Relaxed surfaces of Li5PS4Cl2 (Amm2)

Miller indices refer to the conventional cell with roughly a = 7.2 Å, b = 10.5 Å, c = 6.0 Å. A slab's termination, or an adsorbate's site, needn't be the most stable one. Unless it was free, the lattice is the bulk crystal's, which may come from another functional.

A (010) slab (4 Cl, 10 Li, 2 P and 8 S atoms), relaxed in r2SCAN:
24
Lattice="5.9695 0 0 0 7.1803 0 0 0 23.2641" pbc="T T F"
Cl 4.334 0 7.061
S 5.236 3.59 7.33
Li 3.515 1.939 7.82
Li 3.515 5.241 7.82
Li 5.948 0 8.725
P 0.29 3.59 9.069
S 1.485 1.907 9.2
S 1.485 5.273 9.2
Cl 4.526 0 10.707
S 4.961 3.59 10.668
Li 2.966 1.748 11.273
Li 2.966 5.433 11.273
Li 5.95 1.748 11.991
Li 5.95 5.433 11.991
Cl 1.542 0 12.557
S 1.976 3.59 12.596
S 4.47 1.907 14.064
S 4.47 5.273 14.064
P 3.275 3.59 14.195
Li 2.963 0 14.539
Li 0.53 1.939 15.444
Li 0.53 5.241 15.444
S 2.251 3.59 15.934
Cl 1.349 0 16.203

A (100) slab (8 Cl, 20 Li, 4 P and 16 S atoms), relaxed in r2SCAN:
48
Lattice="5.9952 0 0 0.0514 10.3542 0 0 0 28.4206" pbc="T T F"
Cl 0.748 2.281 7.141
Cl 3.658 10.178 7.057
Li 5.829 0.222 7.246
Li 2.7 1.672 8.255
S 3.87 3.925 8.809
Li 3.308 8.865 8.932
S 0.81 9.004 8.973
Li 0.149 3.148 9.159
Li 0.112 6.738 9.386
P 3.252 4.861 10.475
S 1.188 4.971 10.55
S 3.978 6.806 10.507
S 1.157 1.472 10.719
P 0.274 10.005 10.698
S 4.249 10.322 10.667
S 3.883 3.915 12.209
Li 3.114 1.539 12.276
S 0.822 8.888 12.329
Li 0.398 3.516 12.435
Li 3.292 8.719 12.376
Li 5.595 6.653 12.502
Cl 3.882 7.277 14.143
Cl 3.713 0.28 14.218
Li 3.043 5.121 14.191
Cl 0.741 5.457 14.202
Li 0.071 10.298 14.23
Cl 0.858 2.1 14.277
Li 2.572 1.476 15.919
Li 0.269 3.542 16.044
Li 3.421 8.693 15.986
S 3.794 3.711 16.091
Li 0.142 6.716 16.145
S 0.911 9.092 16.211
P 3.246 4.828 17.723
S 4.181 6.649 17.701
S 1.226 5.145 17.753
S 0.955 1.629 17.914
P 0.28 10.038 17.946
S 4.211 10.148 17.871
Li 3.083 1.561 19.035
Li 3.172 8.325 19.262
S 3.782 3.827 19.448
Li 0.285 3.688 19.488
S 0.898 9.102 19.612
Li 5.723 6.849 20.165
Li 2.858 5.399 21.174
Cl 3.772 7.458 21.28
Cl 0.635 5.001 21.364

A (110) slab (8 Cl, 20 Li, 4 P and 16 S atoms), relaxed in r2SCAN with the first 18 atoms held:
48
Lattice="5.9695 0 0 0 12.637 0 0 0 25.6735" pbc="T T F"
Li 3.085 2.684 10.996
Li 0.101 8.97 11.044
Li 0.019 0 11.36
P 3.344 6.318 11.36
Li 0.101 3.667 11.675
Li 3.085 9.953 11.723
S 2.137 7.688 12.305
Cl 4.593 1.513 12.404
S 4.539 5.369 12.735
S 1.555 11.547 12.939
Cl 1.608 2.766 13.269
S 5.121 9.227 13.368
Li 3.085 0.611 13.999
Li 0.101 6.963 13.95
Li 3.004 4.279 14.314
P 0.359 10.597 14.314
Li 3.085 7.946 14.629
Li 0.101 1.594 14.677
S 1.711 2.963 6.995
S 5.352 0.622 7.271
Cl 1.652 6.566 7.297
Li 3.379 1.613 8.097
Li 2.914 4.762 8.085
P 0.442 2.039 8.247
Li 2.777 8.112 8.453
Li 0.328 11.597 8.755
Li 0.267 5.664 8.949
S 5.076 3.389 9.164
Cl 1.613 9.77 9.392
S 1.56 1.094 9.74
S 4.523 7.229 9.944
Cl 4.645 11.09 10.362
S 2.135 4.909 10.457
S 5.12 12.007 15.216
Cl 1.661 5.826 15.311
S 1.539 9.686 15.729
S 4.545 3.184 15.933
Cl 4.598 7.146 16.281
S 2.091 0.89 16.51
Li 3.252 11.251 16.725
Li 3.313 5.319 16.919
Li 5.761 8.804 17.22
P 3.427 2.24 17.427
Li 0.394 2.665 17.577
Li 5.899 12.154 17.589
S 2.368 3.656 18.402
Cl 4.636 10.35 18.376
S 4.696 1.315 18.679

A (111) slab (6 Cl, 15 Li, 3 P and 12 S atoms), relaxed in r2SCAN with the first 15 atoms held:
36
Lattice="5.9952 0 0 2.9719 8.8521 0 0 0 26.3769" pbc="T T F"
S 2.198 6.507 10.906
Li 8.957 8.842 10.948
Li 5.695 6.39 11.229
S 4.974 3.827 11.765
Li 3.172 5.224 12.847
S 1.866 2.858 13.11
S 5.221 0.768 13.15
P 5.817 2.73 13.287
Li 2.723 0.498 13.363
Cl 5.087 7.058 13.423
Cl 2.28 5.987 14.908
Li 3.172 8.184 14.981
S 5.221 3.479 15.105
Li 5.986 5.814 15.147
Li 2.723 3.362 15.429
S 7.907 6.628 7.56
Li 3.75 8.084 8.082
Cl 5.462 1.085 8.923
S 4.8 5.85 8.882
S 2.238 3.648 9.028
P 2.764 5.598 9.086
Li 6.952 8.088 9.171
Li 5.788 3.535 9.336
Cl 2.379 0.17 10.584
Li 3.017 2.473 10.956
S 2.052 0.811 15.987
Li 2.873 6.372 17.248
S 5.285 6.578 17.292
S 7.957 8.598 17.26
P 5.929 8.551 17.471
Cl 2.431 4.165 17.845
Li 0.517 1.467 18.071
Li 6.327 4.859 18.632
Li 3.439 2.509 19.153
S 2.365 0.386 19.272
Cl 5.577 2.989 19.607
